Relaxed structures from a DFT study of interstitial Ti at the Lomer edge dislocation in Si (Fd-3m)

They can include metastable forms and reference structures, such as a clean host or a free molecule. Learned potentials proposed many of the starting structures, and made any amorphous part.

The defect in the dipole's cell (Si560Ti, charge -2, net moment 0.1 μB), relaxed in r2SCAN:
561
Lattice="19.118 -19.3038 -1.9265 19.1181 19.3038 1.9234 0 0 15.3992" pbc="T T T"
Si 19.217 -17.246 0
Si 21.231 -15.862 -0.001
Si 17.403 -15.842 0.002
Si 15.89 -11.698 -0.002
Si 19.634 -11.741 -0.002
Si 23.479 -11.724 -0.003
Si 12.124 -11.578 -0.002
Si 25.456 -10.352 -0.002
Si 14.046 -10.31 -0.001
Si 17.779 -10.331 -0.002
Si 21.556 -10.343 -0.003
Si 8.284 -6.483 0
Si 12.12 -6.482 0
Si 15.825 -6.318 -0.001
Si 19.525 -6.201 -0.003
Si 23.389 -6.166 -0.004
Si 31.346 -6.057 -0.001
Si 27.375 -5.993 -0.003
Si 10.201 -5.244 0
Si 6.505 -5.03 0
Si 13.899 -5.029 0
Si 17.572 -4.818 -0.003
Si 21.378 -4.8 -0.003
Si 25.266 -4.729 -0.003
Si 33.405 -4.746 -0.002
Si 29.43 -4.623 -0.002
Ti 28.87 -1.708 -0.002
Si 9.01 -1.247 0
Si 11.39 -1.245 0.001
Si 5.432 -0.763 0.001
Si 14.963 -0.763 -0.002
Si 1.572 -0.706 0
Si 18.805 -0.703 -0.002
Si 22.645 -0.654 -0.002
Si 35.95 -0.665 -0.002
Si 32.036 -0.58 -0.003
Si 26.261 -0.416 -0.003
Si 26.815 -1.789 1.778
Si 18.873 -18.59 1.926
Si 17.589 -14.488 1.925
Si 21.407 -14.49 1.924
Si 19.538 -13.106 1.924
Si 23.407 -13.126 1.923
Si 15.815 -13.018 1.919
Si 10.198 -9.027 1.925
Si 14.05 -9.025 1.924
Si 17.781 -8.994 1.924
Si 21.554 -8.954 1.923
Si 25.455 -8.913 1.92
Si 29.32 -8.905 1.921
Si 8.269 -7.758 1.926
Si 12.128 -7.758 1.925
Si 15.891 -7.633 1.924
Si 19.625 -7.569 1.922
Si 23.467 -7.563 1.921
Si 27.383 -7.457 1.91
Si 10.201 -3.998 1.925
Si 6.599 -3.728 1.926
Si 13.803 -3.727 1.925
Si 17.366 -3.462 1.922
Si 21.157 -3.429 1.917
Si 33.603 -3.355 1.919
Si 25.049 -3.314 1.895
Si 29.588 -3.163 1.921
Si 8.516 -2.481 1.925
Si 11.885 -2.48 1.926
Si 5.011 -2.099 1.926
Si 15.392 -2.098 1.923
Si 19.162 -2.049 1.921
Si 22.984 -2.018 1.92
Si 35.655 -2.022 1.925
Si 31.739 -1.938 1.927
Si 7.951 1.901 1.925
Si 12.44 1.901 1.926
Si 3.955 2.027 1.926
Si 16.421 2.032 1.927
Si 20.265 2.065 1.927
Si 34.541 2.097 1.928
Si 27.6 2.433 1.924
Si 30.97 2.415 1.913
Si 10.198 3.122 1.926
Si 6.057 3.351 1.925
Si 14.33 3.353 1.929
Si 18.263 3.445 1.926
Si 22.044 3.509 1.949
Si 25.68 3.701 1.922
Si 32.898 3.676 1.912
Si 29.293 3.948 1.91
Si 8.263 7.499 1.925
Si 12.129 7.495 1.926
Si 16.033 7.574 1.927
Si 19.868 7.57 1.927
Si 23.612 7.612 1.924
Si 27.381 7.728 1.923
Si 10.2 8.945 1.925
Si 14.062 8.94 1.927
Si 17.951 8.962 1.926
Si 21.725 8.977 1.924
Si 25.459 8.996 1.924
Si 29.312 8.995 1.922
Si 23.699 12.984 1.924
Si 16.155 13.124 1.926
Si 20.005 13.1 1.925
Si 18.151 14.494 1.925
Si 21.953 14.483 1.925
Si 23.998 2.165 1.972
Si 21.231 -15.861 3.849
Si 15.888 -11.702 3.846
Si 19.635 -11.74 3.849
Si 23.48 -11.722 3.847
Si 12.123 -11.583 3.847
Si 14.045 -10.314 3.848
Si 17.777 -10.334 3.847
Si 21.556 -10.343 3.847
Si 25.457 -10.35 3.845
Si 15.827 -6.319 3.85
Si 19.529 -6.2 3.847
Si 23.395 -6.155 3.84
Si 27.352 -6.005 3.827
Si 31.299 -6.033 3.849
Si 13.901 -5.029 3.85
Si 17.576 -4.819 3.846
Si 21.385 -4.799 3.841
Si 25.278 -4.712 3.821
Si 33.369 -4.737 3.847
Si 29.348 -4.569 3.845
Si 14.972 -0.764 3.849
Si 18.825 -0.709 3.849
Si 22.682 -0.67 3.847
Si 32.006 -0.557 3.847
Si 26.591 -0.547 3.791
Si 20.63 0.719 3.848
Si 28.098 1.2 3.845
Si 30.489 1.19 3.844
Si 6.181 4.751 3.85
Si 25.604 5.006 3.847
Si 33.004 4.989 3.837
Si 29.306 5.201 3.838
Si 23.674 6.297 3.849
Si 31.224 6.444 3.843
Si 27.391 6.45 3.847
Si 25.465 10.28 3.85
Si 23.624 11.671 3.85
Si 20.353 17.252 3.849
Si 19.216 -17.246 3.851
Si 17.402 -15.843 3.851
Si 8.283 -6.482 3.851
Si 12.12 -6.482 3.85
Si 10.201 -5.244 3.85
Si 6.502 -5.03 3.851
Si 9.011 -1.246 3.85
Si 11.392 -1.245 3.852
Si 5.428 -0.764 3.852
Si 1.564 -0.707 3.852
Si 35.936 -0.666 3.852
Si 7.56 0.549 3.851
Si 12.842 0.552 3.851
Si 3.623 0.672 3.851
Si 16.771 0.679 3.851
Si 24.479 0.777 3.852
Si 34.124 0.764 3.853
Si 10.195 4.585 3.851
Si 14.207 4.751 3.853
Si 18.093 4.812 3.853
Si 21.885 4.845 3.87
Si 8.239 6.052 3.85
Si 12.154 6.051 3.852
Si 16.101 6.174 3.853
Si 19.946 6.217 3.861
Si 17.964 10.347 3.854
Si 21.734 10.312 3.851
Si 14.072 10.367 3.858
Si 16.054 11.733 3.855
Si 19.893 11.736 3.852
Si 12.159 11.818 3.854
Si 22.152 15.84 3.85
Si 18.358 15.862 3.851
Si 27.034 -1.881 5.74
Si 18.865 -18.592 5.774
Si 17.59 -14.487 5.774
Si 21.409 -14.489 5.773
Si 19.54 -13.106 5.773
Si 23.408 -13.124 5.773
Si 15.82 -13.014 5.774
Si 10.2 -9.028 5.775
Si 14.049 -9.028 5.774
Si 17.781 -8.996 5.773
Si 21.557 -8.95 5.77
Si 25.456 -8.91 5.768
Si 29.314 -8.902 5.77
Si 8.27 -7.759 5.775
Si 12.129 -7.759 5.775
Si 15.891 -7.635 5.774
Si 19.625 -7.569 5.771
Si 23.471 -7.555 5.767
Si 27.382 -7.45 5.763
Si 10.202 -3.996 5.775
Si 6.594 -3.727 5.775
Si 13.811 -3.726 5.775
Si 17.388 -3.463 5.771
Si 21.205 -3.435 5.77
Si 25.15 -3.339 5.763
Si 33.481 -3.341 5.773
Si 29.31 -3.092 5.762
Si 8.514 -2.48 5.775
Si 11.89 -2.481 5.776
Si 5 -2.099 5.776
Si 15.406 -2.099 5.773
Si 19.194 -2.053 5.772
Si 23.045 -2.021 5.769
Si 35.588 -2.021 5.773
Si 31.582 -1.899 5.771
Si 7.951 1.901 5.776
Si 12.445 1.9 5.776
Si 3.954 2.027 5.776
Si 16.432 2.028 5.776
Si 20.282 2.056 5.775
Si 24.068 2.1 5.776
Si 34.538 2.096 5.775
Si 27.612 2.448 5.766
Si 30.994 2.441 5.764
Si 10.199 3.122 5.776
Si 6.058 3.351 5.775
Si 14.336 3.352 5.778
Si 18.276 3.44 5.776
Si 22.089 3.467 5.778
Si 25.69 3.7 5.77
Si 32.915 3.694 5.769
Si 29.305 3.96 5.767
Si 8.263 7.5 5.774
Si 12.128 7.497 5.776
Si 16.034 7.572 5.78
Si 19.865 7.575 5.783
Si 23.616 7.611 5.774
Si 27.385 7.725 5.774
Si 10.197 8.948 5.774
Si 14.063 8.937 5.781
Si 17.949 8.964 5.782
Si 21.727 8.976 5.776
Si 25.463 8.993 5.774
Si 29.314 8.994 5.773
Si 23.695 12.985 5.775
Si 16.132 13.136 5.778
Si 19.995 13.104 5.777
Si 18.137 14.496 5.776
Si 21.946 14.484 5.775
Si 19.216 -17.246 7.697
Si 21.231 -15.862 7.697
Si 17.402 -15.844 7.696
Si 15.888 -11.702 7.702
Si 19.636 -11.738 7.697
Si 23.481 -11.719 7.697
Si 12.123 -11.584 7.701
Si 14.045 -10.314 7.7
Si 17.778 -10.333 7.7
Si 21.558 -10.339 7.696
Si 25.458 -10.345 7.697
Si 8.282 -6.481 7.7
Si 12.12 -6.481 7.699
Si 15.829 -6.318 7.698
Si 19.531 -6.201 7.696
Si 23.395 -6.16 7.696
Si 27.349 -6.015 7.697
Si 31.278 -6.022 7.698
Si 10.201 -5.244 7.7
Si 6.5 -5.03 7.699
Si 13.902 -5.029 7.699
Si 17.58 -4.82 7.697
Si 21.391 -4.804 7.696
Si 25.282 -4.726 7.697
Si 33.347 -4.736 7.699
Si 29.314 -4.552 7.698
Si 9.012 -1.246 7.699
Si 11.394 -1.245 7.701
Si 5.425 -0.765 7.7
Si 14.978 -0.766 7.698
Si 1.557 -0.708 7.7
Si 18.837 -0.712 7.698
Si 22.704 -0.676 7.697
Si 35.92 -0.668 7.698
Si 26.64 -0.556 7.697
Si 31.973 -0.552 7.698
Si 7.558 0.548 7.7
Si 12.845 0.55 7.7
Si 3.619 0.671 7.7
Si 16.779 0.677 7.7
Si 20.644 0.712 7.698
Si 24.505 0.766 7.698
Si 34.108 0.761 7.697
Si 28.109 1.223 7.697
Si 30.494 1.221 7.698
Si 10.196 4.586 7.7
Si 6.182 4.751 7.699
Si 14.208 4.75 7.702
Si 18.098 4.808 7.701
Si 21.906 4.821 7.699
Si 25.604 5.001 7.698
Si 33.011 4.996 7.698
Si 29.31 5.203 7.698
Si 8.239 6.053 7.7
Si 12.154 6.052 7.701
Si 16.105 6.171 7.703
Si 19.96 6.201 7.7
Si 23.677 6.295 7.698
Si 27.392 6.446 7.698
Si 31.227 6.446 7.697
Si 21.733 10.313 7.7
Si 25.466 10.28 7.699
Si 14.063 10.375 7.704
Si 17.956 10.356 7.702
Si 16.044 11.74 7.703
Si 19.89 11.737 7.701
Si 23.624 11.671 7.699
Si 12.145 11.831 7.701
Si 22.133 15.842 7.7
Si 18.31 15.868 7.7
Si 20.326 17.251 7.699
Si 18.873 -18.59 9.621
Si 17.589 -14.488 9.621
Si 21.408 -14.49 9.622
Si 19.538 -13.107 9.621
Si 23.407 -13.125 9.621
Si 15.815 -13.018 9.629
Si 10.198 -9.027 9.624
Si 14.05 -9.025 9.623
Si 17.783 -8.994 9.623
Si 21.557 -8.95 9.622
Si 25.456 -8.91 9.626
Si 29.314 -8.902 9.626
Si 8.269 -7.759 9.624
Si 12.128 -7.759 9.624
Si 15.892 -7.633 9.623
Si 19.626 -7.568 9.622
Si 23.471 -7.556 9.626
Si 27.382 -7.45 9.633
Si 10.202 -3.996 9.624
Si 6.594 -3.727 9.624
Si 13.811 -3.725 9.624
Si 17.388 -3.463 9.621
Si 21.205 -3.435 9.622
Si 25.149 -3.338 9.629
Si 33.481 -3.341 9.624
Si 29.31 -3.092 9.633
Si 8.514 -2.48 9.624
Si 11.89 -2.481 9.625
Si 5 -2.1 9.625
Si 15.406 -2.099 9.623
Si 19.194 -2.053 9.624
Si 23.045 -2.02 9.626
Si 35.587 -2.021 9.622
Si 31.582 -1.899 9.625
Si 7.951 1.901 9.624
Si 12.444 1.9 9.624
Si 3.954 2.027 9.624
Si 16.431 2.028 9.624
Si 20.282 2.055 9.622
Si 24.067 2.1 9.62
Si 34.538 2.095 9.619
Si 27.612 2.448 9.628
Si 30.993 2.441 9.632
Si 10.199 3.121 9.625
Si 6.057 3.351 9.623
Si 14.335 3.351 9.626
Si 18.276 3.438 9.625
Si 22.089 3.467 9.62
Si 25.69 3.7 9.625
Si 32.915 3.694 9.626
Si 29.305 3.959 9.628
Si 8.262 7.503 9.624
Si 12.126 7.499 9.625
Si 16.032 7.573 9.625
Si 19.865 7.575 9.617
Si 23.616 7.61 9.623
Si 27.385 7.724 9.623
Si 14.061 8.939 9.625
Si 10.196 8.952 9.624
Si 17.949 8.965 9.621
Si 21.727 8.975 9.623
Si 25.463 8.993 9.623
Si 29.314 8.993 9.623
Si 23.691 12.986 9.623
Si 16.119 13.141 9.626
Si 19.987 13.106 9.624
Si 18.125 14.497 9.624
Si 21.941 14.483 9.624
Si 27.034 -1.881 9.654
Si 19.217 -17.246 11.547
Si 21.231 -15.861 11.546
Si 17.403 -15.842 11.545
Si 15.89 -11.699 11.55
Si 19.634 -11.741 11.547
Si 23.48 -11.723 11.547
Si 12.124 -11.578 11.549
Si 25.457 -10.35 11.549
Si 14.046 -10.311 11.549
Si 17.779 -10.332 11.548
Si 21.555 -10.344 11.546
Si 8.283 -6.482 11.549
Si 12.12 -6.481 11.548
Si 15.828 -6.318 11.548
Si 19.529 -6.199 11.546
Si 31.299 -6.034 11.548
Si 10.201 -5.244 11.549
Si 6.502 -5.03 11.548
Si 13.901 -5.029 11.549
Si 17.577 -4.818 11.547
Si 33.37 -4.739 11.549
Si 9.011 -1.246 11.548
Si 11.392 -1.245 11.55
Si 5.428 -0.764 11.549
Si 14.972 -0.764 11.547
Si 1.564 -0.707 11.548
Si 18.825 -0.709 11.547
Si 22.681 -0.67 11.548
Si 35.936 -0.666 11.544
Si 32.006 -0.558 11.548
Si 7.56 0.548 11.549
Si 12.841 0.551 11.549
Si 3.623 0.672 11.549
Si 16.771 0.679 11.549
Si 20.63 0.718 11.55
Si 24.478 0.777 11.544
Si 34.123 0.763 11.541
Si 28.099 1.199 11.549
Si 10.194 4.586 11.549
Si 6.181 4.751 11.548
Si 14.205 4.751 11.549
Si 18.094 4.811 11.547
Si 21.885 4.844 11.527
Si 25.604 5.005 11.549
Si 8.239 6.053 11.549
Si 12.152 6.053 11.549
Si 16.102 6.172 11.548
Si 19.947 6.216 11.538
Si 23.674 6.296 11.547
Si 27.391 6.449 11.549
Si 17.959 10.349 11.547
Si 21.731 10.312 11.547
Si 25.464 10.28 11.547
Si 14.063 10.375 11.547
Si 16.047 11.736 11.547
Si 19.889 11.736 11.547
Si 23.622 11.671 11.547
Si 12.145 11.832 11.548
Si 22.133 15.841 11.548
Si 18.31 15.868 11.549
Si 20.326 17.251 11.548
Si 23.395 -6.155 11.551
Si 27.352 -6.005 11.568
Si 21.385 -4.799 11.552
Si 25.278 -4.712 11.572
Si 29.347 -4.568 11.551
Si 26.59 -0.547 11.603
Si 30.489 1.19 11.553
Si 33.004 4.989 11.557
Si 29.306 5.201 11.557
Si 31.224 6.443 11.552
Si 23.997 2.165 13.423
Si 22.043 3.51 13.448
Si 18.881 -18.589 13.473
Si 17.588 -14.49 13.473
Si 21.407 -14.491 13.472
Si 19.538 -13.108 13.472
Si 23.406 -13.127 13.471
Si 15.818 -13.016 13.473
Si 10.198 -9.026 13.474
Si 14.05 -9.024 13.473
Si 17.782 -8.994 13.472
Si 21.554 -8.954 13.47
Si 25.455 -8.913 13.474
Si 29.319 -8.905 13.476
Si 8.269 -7.758 13.474
Si 12.128 -7.758 13.473
Si 15.892 -7.633 13.473
Si 19.625 -7.568 13.471
Si 23.467 -7.563 13.472
Si 27.383 -7.457 13.485
Si 10.201 -3.998 13.474
Si 6.599 -3.728 13.474
Si 13.803 -3.727 13.474
Si 17.366 -3.462 13.471
Si 21.157 -3.429 13.475
Si 33.604 -3.356 13.476
Si 25.048 -3.314 13.499
Si 29.587 -3.16 13.476
Si 8.515 -2.481 13.473
Si 11.885 -2.48 13.475
Si 5.011 -2.099 13.475
Si 15.391 -2.098 13.473
Si 19.162 -2.049 13.476
Si 22.983 -2.018 13.476
Si 35.655 -2.023 13.471
Si 31.74 -1.938 13.468
Si 7.951 1.901 13.474
Si 12.44 1.901 13.474
Si 3.955 2.028 13.474
Si 16.421 2.032 13.472
Si 20.265 2.064 13.471
Si 34.541 2.097 13.466
Si 27.599 2.433 13.47
Si 30.97 2.415 13.483
Si 10.197 3.122 13.474
Si 6.057 3.351 13.473
Si 14.33 3.353 13.474
Si 18.263 3.444 13.475
Si 25.679 3.7 13.473
Si 32.898 3.676 13.483
Si 29.293 3.948 13.485
Si 8.262 7.5 13.474
Si 12.128 7.497 13.475
Si 16.033 7.572 13.472
Si 19.868 7.569 13.471
Si 23.612 7.612 13.472
Si 27.381 7.728 13.473
Si 10.197 8.947 13.477
Si 14.063 8.937 13.47
Si 17.951 8.96 13.472
Si 21.725 8.976 13.472
Si 25.459 8.995 13.472
Si 29.312 8.995 13.473
Si 23.694 12.985 13.471
Si 16.133 13.134 13.471
Si 19.995 13.103 13.472
Si 18.137 14.495 13.473
Si 21.946 14.483 13.473
Si 26.814 -1.789 13.615
Si 7.561 0.549 15.399
Si 12.836 0.552 15.4
Si 3.627 0.673 15.399
Si 16.758 0.685 15.4
Si 20.607 0.723 15.399
Si 34.144 0.775 15.397
Si 24.311 0.947 15.397
Si 30.462 1.141 15.398
Si 28.027 1.165 15.396
Si 10.195 4.585 15.4
Si 6.181 4.75 15.399
Si 14.206 4.75 15.401
Si 18.091 4.813 15.4
Si 21.893 4.833 15.399
Si 25.597 5.005 15.397
Si 33.006 4.994 15.397
Si 29.304 5.211 15.397
Si 8.239 6.051 15.399
Si 12.154 6.05 15.4
Si 16.099 6.176 15.4
Si 19.952 6.209 15.399
Si 23.67 6.299 15.398
Si 31.225 6.448 15.397
Si 27.385 6.451 15.397
Si 17.964 10.347 15.397
Si 21.733 10.312 15.397
Si 25.464 10.281 15.397
Si 14.072 10.366 15.394
Si 16.053 11.732 15.396
Si 19.893 11.736 15.398
Si 23.624 11.671 15.397
Si 12.159 11.818 15.397
Si 22.152 15.839 15.398
Si 18.358 15.862 15.398
Si 20.353 17.251 15.398
